Relaxed structures from a DFT study of a Si dangling bond (backed by three N) near the interface of Si3N4 on the polar faces of GaN

They can include metastable forms and reference structures, such as a clean host or a free molecule. Learned potentials proposed many of the starting structures, and made any amorphous part.

A reaction's end (FGa75H22N146Si50), relaxed in r2SCAN:
294
Lattice="11.4786 0 0 -0.4415 11.4701 0 -0.2932 -0.2245 23.9293" pbc="T T T"
H 7.229 10.289 -0.001
N 10.153 1.235 0.427
N 0.032 6.625 0.55
N 9.173 4.411 0.685
N 1.681 0.424 0.84
N 6.983 1.963 0.799
N 3.828 2.697 0.844
N 0.751 3.561 0.833
N 6.122 4.965 0.78
N 2.16 8.849 0.838
N 10.531 9.628 0.781
N 4.303 11.077 0.779
N 3.044 5.761 0.883
N 8.307 7.343 0.946
N 5.239 8.073 0.945
N 7.413 10.39 0.989
Ga 8.732 2.494 1.244
Ga 9.226 10.966 1.301
Ga 6.529 0.261 1.439
Ga 0.396 1.672 1.351
Ga 5.676 3.149 1.433
Ga 10.945 4.872 1.421
Ga 4.734 6.253 1.43
Ga 1.779 7.022 1.376
Ga 10.139 7.837 1.359
Ga 0.83 10.175 1.38
Ga 3.368 0.883 1.458
Ga 2.571 4.071 1.471
Ga 7.837 5.547 1.481
Ga 3.901 9.338 1.513
Ga 6.989 8.607 1.559
N 0.349 1.735 3.331
N 8.79 2.501 3.264
N 10.961 4.828 3.34
N 10.101 7.841 3.318
N 9.213 10.934 3.287
N 6.529 0.189 3.395
N 3.469 0.939 3.407
N 5.646 3.251 3.381
N 2.562 3.992 3.413
N 7.866 5.541 3.393
N 4.808 6.306 3.398
N 1.687 7.085 3.36
N 3.9 9.362 3.428
N 0.807 10.117 3.358
N 6.999 8.607 3.463
Ga 1.674 0.444 3.986
Ga 10.085 1.231 3.986
Ga 7.01 1.987 3.961
Ga 3.89 2.724 4.035
Ga 0.794 3.501 4
Ga 9.206 4.26 3.986
Ga 6.093 5.022 4.032
Ga 3.016 5.798 3.989
Ga -0.057 6.596 4.021
Ga 8.347 7.33 4.021
Ga 2.112 8.858 4.028
Ga 10.524 9.645 3.973
Ga 7.452 10.422 4.004
Ga 5.223 8.077 4.06
Ga 4.341 11.153 4.061
N 7.004 1.982 5.931
N 9.211 4.269 5.935
N 10.523 9.644 5.934
N 1.682 0.453 5.959
N 10.088 1.219 5.951
N 3.896 2.737 5.983
N 0.803 3.505 5.954
N 6.11 5.026 5.97
N 3.016 5.799 5.952
N -0.071 6.578 5.966
N 8.339 7.34 5.96
N 5.223 8.091 5.993
N 2.123 8.872 5.975
N 7.45 10.41 5.956
N 4.34 11.157 6.002
Ga 6.557 0.204 6.601
Ga 3.44 0.96 6.624
Ga 0.374 1.726 6.623
Ga 8.76 2.487 6.586
Ga 5.669 3.237 6.595
Ga 2.571 4.018 6.603
Ga 10.975 4.784 6.593
Ga 7.88 5.548 6.566
Ga 4.778 6.295 6.602
Ga 1.707 7.081 6.596
Ga 10.099 7.875 6.602
Ga 7 8.621 6.577
Ga 3.89 9.367 6.612
Ga 0.802 10.148 6.622
Ga 9.211 10.908 6.608
N 8.757 2.494 8.538
N 5.664 3.233 8.545
N 10.99 4.787 8.544
N 7.878 5.563 8.502
N 4.786 6.286 8.548
N 1.715 7.086 8.537
N 6.994 8.625 8.52
N 6.545 0.192 8.561
N 3.442 0.964 8.578
N 0.386 1.725 8.596
N 2.574 4.015 8.56
N 10.107 7.903 8.55
N 3.889 9.354 8.551
N 0.813 10.147 8.592
N 9.212 10.907 8.569
Ga 9.203 4.298 9.128
Ga -0.056 6.599 9.138
Ga 8.332 7.352 9.12
Ga 5.232 8.08 9.14
Ga 10.084 1.225 9.196
Ga 6.991 1.976 9.188
Ga 3.894 2.747 9.217
Ga 0.831 3.511 9.243
Ga 6.126 5.015 9.157
Ga 3.011 5.798 9.199
Ga 2.131 8.857 9.222
Ga 7.442 10.395 9.187
Ga 4.315 11.139 9.176
Ga 1.703 0.44 9.285
Ga 10.543 9.678 9.284
N 8.344 7.376 11.034
N 10.063 1.242 11.135
N 9.197 4.34 11.051
N 6.141 4.984 11.107
N 3.005 5.801 11.143
N -0.059 6.634 11.057
N 5.246 8.046 11.075
N 4.276 11.092 11.111
N 6.993 1.96 11.155
N 3.895 2.755 11.171
N 0.827 3.526 11.239
N 2.145 8.831 11.178
N 7.429 10.394 11.155
N 1.716 0.427 11.267
N 10.554 9.742 11.315
Ga 6.476 0.154 11.712
Ga 8.773 2.564 11.697
Ga 10.96 4.867 11.652
Ga 7.871 5.622 11.715
Ga 4.797 6.251 11.703
Ga 10.092 7.897 11.729
Ga 6.998 8.587 11.701
Ga 3.932 9.282 11.749
Ga 5.667 3.217 11.773
Ga 1.676 7.049 11.814
Ga 3.489 0.963 11.865
Ga 0.35 1.711 11.854
Ga 2.604 4.051 11.921
Ga 9.127 11 11.867
Ga 0.929 10.102 12.008
H 3.762 1.118 13.444
H 0.204 1.521 13.391
N 6.104 -0.006 13.543
N 8.946 2.952 13.548
N 10.795 5.199 13.584
N 8.083 5.776 13.631
N 5.015 6.101 13.598
N 10.001 7.819 13.626
N 6.986 8.281 13.59
N 1.405 7.123 13.736
N 4.062 8.678 13.741
N 2.954 4.272 13.794
N 9.029 -0.009 13.928
N 5.582 3.132 13.861
H -0.013 4.535 14.002
N 1.571 9.81 13.953
H 6.554 3.382 14.08
Si 9.151 4.572 14.081
Si 8.404 7.419 14.145
H 4.266 9.616 14.122
Si 5.499 7.608 14.192
Si -0.215 6.836 14.261
H 0.447 2.66 14.448
Si 4.56 4.647 14.352
Si 2.387 8.332 14.478
H 9.327 10.965 14.478
Si 5.601 1.327 14.571
Si 6.962 11.171 14.611
Si 8.838 1.713 14.706
N 0.554 3.397 15.151
Si 0.9 10.597 15.244
N 7.258 1.37 15.273
Si 2.179 3.9 15.261
N 1.527 0.804 15.49
N 9.204 4.328 15.748
N 10.675 10.646 15.668
N 3.373 2.734 15.841
N 4.66 0.455 15.898
N 10.099 1.835 15.902
N 5.698 7.644 15.903
N 8.475 7.858 15.851
N 6.591 10.17 15.919
N -0.381 6.788 16.01
N 4.715 4.829 16.082
Si 10.614 3.459 16.172
N 2.807 8.037 16.166
Si -0.095 0.808 16.269
Si 3.024 1.172 16.269
H 9.045 5.117 16.36
N 1.961 5.25 16.387
Si 7.044 8.586 16.433
Si 9.813 7.587 16.893
Si 4.379 7.922 16.898
N 1.295 10.03 16.888
Si 5.274 10.861 16.912
Si 4.543 3.337 16.974
H 6.432 2.062 17.059
Si 0.511 5.749 17.143
Si 3.453 5.388 17.198
Si -0.359 10.203 17.29
N 4.252 9.574 17.523
N 11.078 4.209 17.611
Si 2.514 9.165 17.595
N 5.704 2.363 17.715
N 2.592 1.345 17.916
H 6.811 6.072 17.888
N 10.311 8.92 17.931
N -0.135 0.324 17.992
N 9.406 6.432 18.082
N 4.068 6.692 18.098
N 7.101 8.771 18.143
N 6.858 0.123 18.16
N 3.498 3.994 18.19
H 2.046 0.604 18.329
N 0.626 6.741 18.576
H 8.729 2.149 18.666
Si 7.946 6.016 18.824
Si 2.678 2.721 18.926
Si 7.385 10.367 18.861
Si 5.919 1.276 19.145
N 9.643 2.213 19.108
Si 10.065 3.891 19.053
N 2.111 8.846 19.33
Si 10.367 0.693 19.405
N 8.363 4.447 19.365
Si 10.59 6.503 19.354
N 8.99 10.681 19.481
Si 10.125 9.304 19.639
Si 6.518 8.141 19.708
Si 4.287 6.278 19.824
N 4.989 -0.07 19.944
Si 1.616 7.265 19.94
N 1.316 3.024 19.967
N 3.831 2.277 20.097
N 10.943 4.976 20.074
N 5.427 4.885 20.152
N 4.91 7.933 20.245
N 2.575 5.857 20.271
N 7.53 6.904 20.273
N 9.949 7.765 20.292
N 6.657 9.768 20.306
N 6.421 2.474 20.369
Si 7.097 4.061 20.435
N 2.148 0.313 20.503
Si 1.14 4.652 20.612
N -0.017 9.895 20.595
Si 1.729 10.057 20.581
Si 4.903 3.343 20.743
Si 3.782 0.723 20.791
Si 4.806 9.741 20.795
Si 1.134 1.592 21.048
N 10.989 0.952 21.125
H -0.38 10.695 21.126
Si 8.755 7.444 21.461
H 0.182 8.236 21.528
N 0.723 7.371 21.571
N 3.16 9.861 21.666
Si 7.319 10.175 21.877
N 8.351 0.371 22.094
N 7.318 4.362 22.192
N 8.409 8.921 22.233
N 0.78 4.831 22.322
H 7.535 0.921 22.384
N 4.526 3.539 22.411
N 9.547 6.061 22.37
N 5.566 10.177 22.387
N 4.056 0.903 22.474
Si 9.801 1.293 22.481
N 1.663 2.29 22.54
N 10.104 3.063 22.513
F 5.048 6.016 22.606
H 6.171 7.391 22.558
Si -0.151 6.244 22.654
Si 8.951 4.431 22.843
H 6.651 7.909 22.767
Si 0.375 3.357 23.04
Si 5.739 4.612 22.985
Si 4.067 10.806 22.955
Si 3.408 2.359 23.054
H 1.932 8.619 23.745
H 10.139 9.381 23.688
H 7.982 7.188 23.861
H 4.971 7.885 23.856

A reaction's end (FGa75H20N146Si50), relaxed in r2SCAN:
292
Lattice="11.4786 0 0 -0.4415 11.4701 0 -0.2932 -0.2245 23.9293" pbc="T T T"
H 7.247 10.293 0.022
N 10.159 1.232 0.444
N 0.032 6.629 0.544
N 9.184 4.404 0.687
N 1.685 0.433 0.839
N 6.992 1.966 0.798
N 3.839 2.714 0.838
N 0.763 3.566 0.837
N 6.136 4.969 0.772
N 2.166 8.857 0.831
N 10.537 9.635 0.782
N 4.302 11.092 0.78
N 3.057 5.775 0.867
N 8.301 7.354 0.928
N 5.261 8.083 0.911
N 7.418 10.402 1.01
Ga 8.738 2.497 1.253
Ga 10.132 7.84 1.346
Ga 9.232 10.972 1.316
Ga 6.529 0.271 1.445
Ga 0.402 1.679 1.359
Ga 5.688 3.162 1.423
Ga 10.952 4.875 1.419
Ga 4.751 6.265 1.415
Ga 1.784 7.029 1.365
Ga 0.84 10.183 1.384
Ga 3.371 0.9 1.454
Ga 2.583 4.085 1.466
Ga 7.85 5.56 1.466
Ga 3.915 9.341 1.495
Ga 6.996 8.614 1.562
N 0.355 1.742 3.336
N 8.796 2.505 3.27
N 10.967 4.832 3.339
N 10.105 7.847 3.309
N 9.22 10.938 3.296
N 6.533 0.197 3.4
N 3.473 0.948 3.404
N 5.653 3.259 3.376
N 2.57 4.001 3.408
N 7.875 5.549 3.384
N 4.815 6.315 3.386
N 1.692 7.09 3.351
N 3.908 9.365 3.414
N 0.814 10.123 3.359
N 7.003 8.613 3.466
Ga 1.681 0.45 3.987
Ga 10.092 1.236 3.991
Ga 7.013 1.994 3.963
Ga 3.898 2.733 4.031
Ga 0.802 3.509 3.998
Ga 9.211 4.267 3.984
Ga 6.101 5.03 4.024
Ga 3.024 5.806 3.983
Ga -0.052 6.603 4.015
Ga 8.352 7.336 4.018
Ga 2.12 8.862 4.021
Ga 10.53 9.647 3.974
Ga 7.456 10.428 4.007
Ga 5.228 8.083 4.057
Ga 4.343 11.158 4.056
N 7.007 1.987 5.932
N 9.215 4.274 5.934
N 3.021 5.805 5.948
N 10.528 9.648 5.934
N 1.687 0.457 5.96
N 10.093 1.224 5.955
N 3.901 2.743 5.98
N 0.808 3.51 5.954
N 6.115 5.032 5.964
N -0.067 6.583 5.962
N 8.343 7.344 5.958
N 5.226 8.096 5.991
N 2.129 8.876 5.97
N 7.454 10.415 5.959
N 4.342 11.16 5.999
Ga 6.559 0.209 6.6
Ga 3.445 0.965 6.623
Ga 0.379 1.732 6.624
Ga 8.763 2.492 6.587
Ga 5.673 3.243 6.594
Ga 2.576 4.024 6.601
Ga 10.98 4.789 6.591
Ga 7.884 5.553 6.565
Ga 4.783 6.3 6.6
Ga 1.712 7.086 6.594
Ga 10.103 7.878 6.601
Ga 7.003 8.625 6.576
Ga 3.894 9.371 6.612
Ga 0.808 10.151 6.621
Ga 9.216 10.911 6.61
N 8.759 2.497 8.539
N 5.667 3.237 8.544
N 10.992 4.791 8.543
N 7.88 5.566 8.501
N 4.788 6.289 8.547
N 1.717 7.089 8.535
N 6.997 8.628 8.52
N 6.548 0.195 8.561
N 3.445 0.968 8.577
N 0.389 1.728 8.597
N 2.577 4.019 8.559
N 10.11 7.905 8.55
N 3.892 9.357 8.551
N 0.817 10.15 8.592
N 9.215 10.91 8.57
Ga 9.205 4.301 9.129
Ga -0.054 6.602 9.139
Ga 8.335 7.355 9.121
Ga 5.234 8.083 9.14
Ga 10.086 1.228 9.196
Ga 6.993 1.98 9.189
Ga 3.897 2.751 9.217
Ga 0.833 3.515 9.243
Ga 6.128 5.018 9.158
Ga 3.013 5.801 9.2
Ga 2.134 8.86 9.223
Ga 7.444 10.398 9.188
Ga 4.318 11.142 9.176
Ga 1.707 0.443 9.285
Ga 10.546 9.681 9.284
N 8.345 7.378 11.036
N 10.064 1.243 11.136
N 9.199 4.341 11.052
N 6.142 4.986 11.108
N 3.006 5.802 11.145
N -0.058 6.635 11.058
N 5.246 8.048 11.076
N 4.277 11.094 11.112
N 6.994 1.961 11.157
N 3.896 2.758 11.172
N 0.828 3.528 11.24
N 2.146 8.833 11.18
N 7.43 10.395 11.156
N 1.718 0.429 11.267
N 10.555 9.743 11.317
Ga 6.477 0.156 11.714
Ga 8.774 2.565 11.698
Ga 10.961 4.868 11.654
Ga 7.872 5.624 11.716
Ga 4.798 6.252 11.705
Ga 10.093 7.898 11.732
Ga 6.999 8.587 11.703
Ga 5.668 3.218 11.775
Ga 1.676 7.051 11.816
Ga 3.933 9.283 11.751
Ga 3.491 0.965 11.864
Ga 0.351 1.712 11.854
Ga 2.604 4.053 11.924
Ga 9.127 11 11.868
Ga 0.93 10.104 12.011
H 3.768 1.12 13.445
H 0.207 1.519 13.392
N 6.103 -0.01 13.545
N 8.947 2.949 13.55
N 10.794 5.199 13.586
N 8.083 5.775 13.632
N 5.013 6.1 13.601
N 9.998 7.819 13.629
N 6.984 8.28 13.592
N 1.403 7.124 13.739
N 4.06 8.678 13.743
N 2.951 4.272 13.798
N 9.027 -0.01 13.932
N 5.579 3.131 13.864
H -0.014 4.534 14.004
N 1.567 9.812 13.959
H 6.551 3.38 14.086
Si 9.151 4.571 14.082
Si 8.402 7.418 14.148
H 4.264 9.616 14.124
Si 5.497 7.607 14.194
Si -0.217 6.835 14.265
Si 4.557 4.645 14.355
H 0.445 2.655 14.451
Si 2.385 8.333 14.481
H 9.324 10.962 14.481
Si 5.595 1.322 14.571
Si 6.96 11.168 14.615
Si 8.835 1.71 14.71
N 0.55 3.395 15.151
N 7.255 1.368 15.275
Si 2.175 3.9 15.266
Si 0.894 10.593 15.252
N 1.519 0.8 15.505
N 9.204 4.325 15.749
N 10.669 10.639 15.679
N 3.367 2.731 15.846
N 4.655 0.45 15.902
N 10.095 1.831 15.909
N 5.695 7.643 15.905
N 8.471 7.856 15.855
N 6.589 10.167 15.924
N -0.385 6.786 16.014
N 4.71 4.824 16.086
Si 10.613 3.455 16.173
N 2.804 8.036 16.169
Si -0.104 0.8 16.281
Si 3.02 1.169 16.279
H 9.045 5.115 16.36
N 1.953 5.249 16.395
Si 7.04 8.583 16.44
Si 9.807 7.581 16.898
Si 4.376 7.92 16.9
N 1.29 10.024 16.895
Si 5.272 10.857 16.916
Si 4.537 3.333 16.98
H 6.421 2.053 17.06
Si 3.448 5.386 17.201
Si 0.502 5.747 17.152
Si -0.362 10.193 17.3
N 4.249 9.571 17.528
N 11.074 4.204 17.613
Si 2.512 9.161 17.602
N 5.696 2.352 17.718
H 6.815 6.04 17.834
N 2.596 1.343 17.928
N 10.305 8.911 17.942
N -0.143 0.312 18.004
N 9.4 6.43 18.087
N 4.064 6.69 18.099
N 6.86 0.113 18.169
N 3.493 3.992 18.195
N 7.092 8.763 18.151
H 2.053 0.6 18.342
N 0.608 6.741 18.589
H 8.746 2.132 18.65
Si 7.929 5.988 18.793
Si 2.668 2.724 18.935
Si 7.377 10.355 18.879
Si 5.922 1.265 19.148
N 9.644 2.2 19.123
Si 10.064 3.88 19.053
N 8.357 4.422 19.338
N 2.107 8.844 19.336
Si 10.365 0.679 19.42
Si 10.569 6.507 19.372
N 8.983 10.667 19.505
Si 10.113 9.29 19.647
Si 6.504 8.122 19.716
Si 4.281 6.275 19.825
N 4.98 -0.066 19.949
Si 1.608 7.262 19.942
N 1.291 3.021 19.962
N 3.799 2.301 20.133
N 5.431 4.89 20.148
N 10.929 4.973 20.077
N 7.5 6.857 20.245
N 2.568 5.854 20.272
N 9.901 7.764 20.319
N 4.893 7.929 20.254
N 6.644 9.751 20.317
N 6.4 2.467 20.366
Si 7.11 4.035 20.428
N 2.144 0.314 20.51
Si 1.125 4.648 20.612
N -0.026 9.883 20.601
Si 1.72 10.059 20.584
Si 4.896 3.364 20.746
Si 3.777 0.736 20.796
Si 4.784 9.73 20.801
N 10.99 0.932 21.138
Si 1.132 1.593 21.054
H -0.386 10.696 21.118
Si 8.693 7.37 21.471
H 0.166 8.228 21.522
N 0.706 7.363 21.564
N 3.141 9.873 21.675
Si 7.263 10.092 21.916
N 8.364 0.284 22.146
N 7.361 4.295 22.178
N 0.775 4.826 22.322
N 8.214 8.748 22.32
N 4.528 3.633 22.414
N 9.546 6.022 22.364
N 5.533 10.144 22.403
H 7.563 0.823 22.496
N 4.082 0.935 22.473
Si 9.804 1.256 22.5
N 1.679 2.3 22.537
N 10.121 3.031 22.521
Si -0.162 6.235 22.65
F 5.492 6.193 22.604
Si 8.973 4.394 22.84
Si 3.43 2.4 23.046
Si 0.383 3.35 23.044
Si 5.81 4.659 22.97
Si 4.054 10.822 22.959
H 1.933 8.631 23.738
H 10.17 9.395 23.69
H 7.947 7.28 23.846
H 5.009 7.89 23.82

A reaction's end (FGa75H22N146Si50), relaxed in HSE06:
294
Lattice="11.4786 0 0 -0.4415 11.4701 0 -0.2932 -0.2245 23.9293" pbc="T T T"
H 7.255 10.294 0.021
N 10.166 1.234 0.442
N 0.038 6.631 0.535
N 9.19 4.403 0.68
N 6.998 1.964 0.817
N 3.843 2.718 0.832
N 0.771 3.573 0.827
N 6.136 4.98 0.767
N 2.17 8.855 0.849
N 10.543 9.638 0.787
N 4.307 11.084 0.773
N 1.69 0.435 0.858
N 3.066 5.791 0.875
N 8.313 7.356 0.928
N 5.277 8.073 0.929
N 7.424 10.403 1.008
Ga 8.744 2.498 1.249
Ga 10.139 7.842 1.347
Ga 9.236 10.974 1.316
Ga 6.533 0.267 1.444
Ga 3.382 0.901 1.447
Ga 0.407 1.684 1.354
Ga 5.697 3.172 1.407
Ga 10.954 4.876 1.408
Ga 1.764 7.046 1.4
Ga 0.846 10.185 1.387
Ga 2.584 4.074 1.458
Ga 7.855 5.561 1.455
Ga 4.786 6.264 1.46
Ga 3.924 9.334 1.497
Ga 7.009 8.616 1.561
N 0.359 1.746 3.333
N 8.802 2.506 3.269
N 10.971 4.834 3.332
N 10.112 7.846 3.312
N 9.224 10.939 3.297
N 6.536 0.193 3.4
N 3.48 0.95 3.4
N 5.657 3.261 3.369
N 2.575 4.011 3.396
N 7.879 5.55 3.378
N 4.815 6.31 3.406
N 1.697 7.084 3.364
N 3.913 9.364 3.418
N 0.818 10.122 3.363
N 7.008 8.612 3.467
Ga 1.686 0.453 3.98
Ga 10.096 1.238 3.99
Ga 7.017 1.994 3.953
Ga 3.905 2.735 4.024
Ga 0.806 3.512 3.993
Ga 9.215 4.267 3.979
Ga 6.112 5.023 4.028
Ga 3.026 5.803 4.004
Ga -0.054 6.599 4.021
Ga 8.356 7.334 4.018
Ga 2.126 8.866 4.026
Ga 10.534 9.648 3.976
Ga 7.46 10.428 4.007
Ga 5.235 8.088 4.063
Ga 4.348 11.159 4.056
N 7.009 1.986 5.927
N 0.813 3.511 5.948
N 9.218 4.274 5.931
N 10.53 9.646 5.936
N 1.69 0.457 5.956
N 10.095 1.223 5.953
N 3.903 2.744 5.974
N 6.119 5.031 5.966
N 3.023 5.803 5.957
N -0.064 6.582 5.964
N 8.346 7.343 5.959
N 5.229 8.094 5.995
N 2.132 8.873 5.972
N 7.457 10.414 5.959
N 4.345 11.159 5.999
Ga 6.562 0.208 6.598
Ga 3.448 0.965 6.619
Ga 0.382 1.731 6.619
Ga 8.765 2.491 6.583
Ga 5.676 3.241 6.591
Ga 2.578 4.02 6.604
Ga 10.982 4.787 6.591
Ga 7.889 5.552 6.566
Ga 4.788 6.299 6.604
Ga 1.712 7.086 6.599
Ga 10.105 7.878 6.603
Ga 7.007 8.624 6.578
Ga 3.897 9.371 6.613
Ga 0.81 10.152 6.619
Ga 9.218 10.911 6.609
N 8.759 2.496 8.535
N 5.668 3.235 8.542
N 10.994 4.789 8.541
N 7.882 5.563 8.502
N 4.79 6.287 8.549
N 1.718 7.087 8.538
N 6.998 8.626 8.521
N 6.549 0.193 8.559
N 3.447 0.965 8.574
N 0.39 1.728 8.592
N 2.579 4.017 8.559
N 10.11 7.903 8.551
N 3.893 9.355 8.551
N 0.817 10.147 8.589
N 9.215 10.908 8.57
Ga 9.207 4.298 9.128
Ga -0.054 6.599 9.14
Ga 8.335 7.353 9.121
Ga 5.235 8.081 9.142
Ga 10.087 1.227 9.192
Ga 6.994 1.978 9.187
Ga 3.899 2.748 9.217
Ga 0.835 3.513 9.241
Ga 6.129 5.014 9.158
Ga 3.014 5.799 9.201
Ga 2.134 8.859 9.222
Ga 7.444 10.396 9.189
Ga 4.32 11.14 9.176
Ga 1.707 0.441 9.279
Ga 10.547 9.678 9.284
N 8.343 7.374 11.035
N 10.063 1.241 11.131
N 9.2 4.337 11.051
N 6.142 4.98 11.108
N 3.005 5.801 11.146
N -0.06 6.632 11.058
N 5.245 8.043 11.077
N 4.28 11.088 11.111
N 6.993 1.96 11.154
N 3.896 2.755 11.171
N 0.829 3.527 11.235
N 2.145 8.83 11.178
N 7.429 10.392 11.158
N 1.717 0.424 11.257
N 10.553 9.74 11.316
Ga 6.476 0.156 11.716
Ga 8.774 2.562 11.696
Ga 10.961 4.864 11.652
Ga 7.872 5.619 11.714
Ga 4.798 6.246 11.707
Ga 10.089 7.894 11.731
Ga 6.997 8.583 11.704
Ga 3.93 9.277 11.749
Ga 0.353 1.71 11.843
Ga 5.666 3.214 11.776
Ga 1.673 7.05 11.817
Ga 3.489 0.959 11.859
Ga 2.605 4.051 11.924
Ga 9.127 10.999 11.864
Ga 0.929 10.102 12.006
H 3.736 1.107 13.442
H 0.213 1.517 13.387
N 6.108 0.011 13.549
N 8.947 2.946 13.546
N 10.796 5.193 13.584
N 8.084 5.767 13.628
N 5.015 6.088 13.602
N 9.99 7.809 13.626
N 6.978 8.268 13.592
N 1.393 7.128 13.738
N 4.054 8.669 13.74
N 2.947 4.275 13.801
N 9.026 -0.004 13.936
N 5.575 3.124 13.872
H -0.016 4.531 14.008
N 1.565 9.81 13.957
H 6.544 3.379 14.091
Si 9.155 4.567 14.076
Si 8.396 7.407 14.148
H 4.261 9.601 14.127
Si 5.491 7.598 14.193
Si -0.226 6.83 14.262
Si 4.549 4.639 14.362
H 0.457 2.653 14.463
Si 2.379 8.332 14.481
H 9.323 10.972 14.486
Si 5.61 1.334 14.585
Si 6.961 11.178 14.62
Si 8.842 1.713 14.711
N 0.556 3.396 15.156
N 7.263 1.371 15.285
Si 2.177 3.909 15.275
Si 0.898 10.594 15.252
N 1.527 0.8 15.509
N 9.205 4.318 15.741
N 10.675 10.647 15.671
N 3.368 2.737 15.844
N 4.661 0.463 15.9
N 10.106 1.834 15.903
N 5.689 7.642 15.902
N 8.462 7.849 15.852
N 6.586 10.169 15.921
N -0.399 6.778 16.008
N 4.698 4.827 16.091
Si 10.616 3.457 16.169
N 2.803 8.036 16.168
Si -0.094 0.802 16.279
Si 3.026 1.175 16.279
H 9.043 5.103 16.355
N 1.946 5.249 16.41
Si 7.033 8.582 16.433
Si 9.798 7.575 16.894
Si 4.374 7.921 16.9
N 1.285 10.02 16.889
Si 5.271 10.86 16.914
Si 4.533 3.334 16.982
H 6.412 2.041 17.06
Si 3.441 5.387 17.213
Si 0.485 5.749 17.151
Si -0.367 10.193 17.291
N 4.243 9.573 17.516
N 11.063 4.211 17.609
Si 2.509 9.158 17.593
N 5.688 2.346 17.713
H 6.799 6.046 17.843
N 2.598 1.35 17.926
N 10.291 8.913 17.926
N -0.143 0.31 17.998
N 9.389 6.426 18.085
N 4.063 6.694 18.102
N 7.083 8.765 18.146
N 6.846 0.114 18.166
N 3.503 3.991 18.203
H 2.054 0.608 18.337
N 0.581 6.756 18.573
H 8.74 2.138 18.675
Si 7.92 5.987 18.795
Si 2.676 2.722 18.942
Si 7.367 10.357 18.871
Si 10.059 3.888 19.045
Si 5.904 1.27 19.145
N 9.651 2.206 19.116
N 8.351 4.421 19.334
N 2.107 8.84 19.324
Si 10.367 0.683 19.414
Si 10.557 6.513 19.371
N 8.976 10.674 19.491
Si 10.101 9.296 19.626
Si 6.497 8.121 19.71
Si 4.265 6.279 19.831
N 4.981 -0.065 19.944
Si 1.59 7.259 19.92
N 1.293 3.026 19.957
N 3.802 2.291 20.14
N 10.925 4.977 20.071
N 5.422 4.903 20.182
N 2.536 5.838 20.21
N 7.488 6.853 20.247
N 9.875 7.777 20.305
N 4.891 7.931 20.256
N 6.643 9.75 20.31
N 6.39 2.476 20.355
Si 7.111 4.035 20.434
N 2.137 0.317 20.498
Si 1.125 4.659 20.593
N -0.029 9.886 20.572
Si 1.717 10.06 20.564
Si 3.773 0.718 20.802
Si 4.893 3.363 20.757
Si 4.783 9.735 20.794
Si 1.134 1.601 21.045
N 10.993 0.932 21.133
H -0.386 10.697 21.09
N 0.664 7.354 21.512
Si 8.682 7.371 21.464
H 0.119 8.212 21.46
N 3.144 9.909 21.648
Si 7.262 10.088 21.909
N 8.376 0.275 22.15
N 7.383 4.265 22.171
N 0.782 4.833 22.313
N 8.196 8.738 22.323
N 4.528 3.638 22.42
N 9.543 6.024 22.359
N 5.534 10.149 22.393
H 7.573 0.82 22.482
N 4.08 0.935 22.477
Si 9.814 1.253 22.498
N 1.683 2.303 22.531
N 10.135 3.029 22.523
H 5.606 6.117 22.557
Si -0.17 6.235 22.625
Si 8.98 4.387 22.83
F 3.315 6.837 22.77
Si 5.816 4.716 22.936
Si 4.057 10.823 22.949
Si 3.436 2.403 23.037
Si 0.387 3.353 23.031
H 3.018 6.162 23.466
H 10.179 9.396 23.698
H 7.965 7.29 23.849
H 4.966 7.854 23.838
H 1.957 8.594 23.76
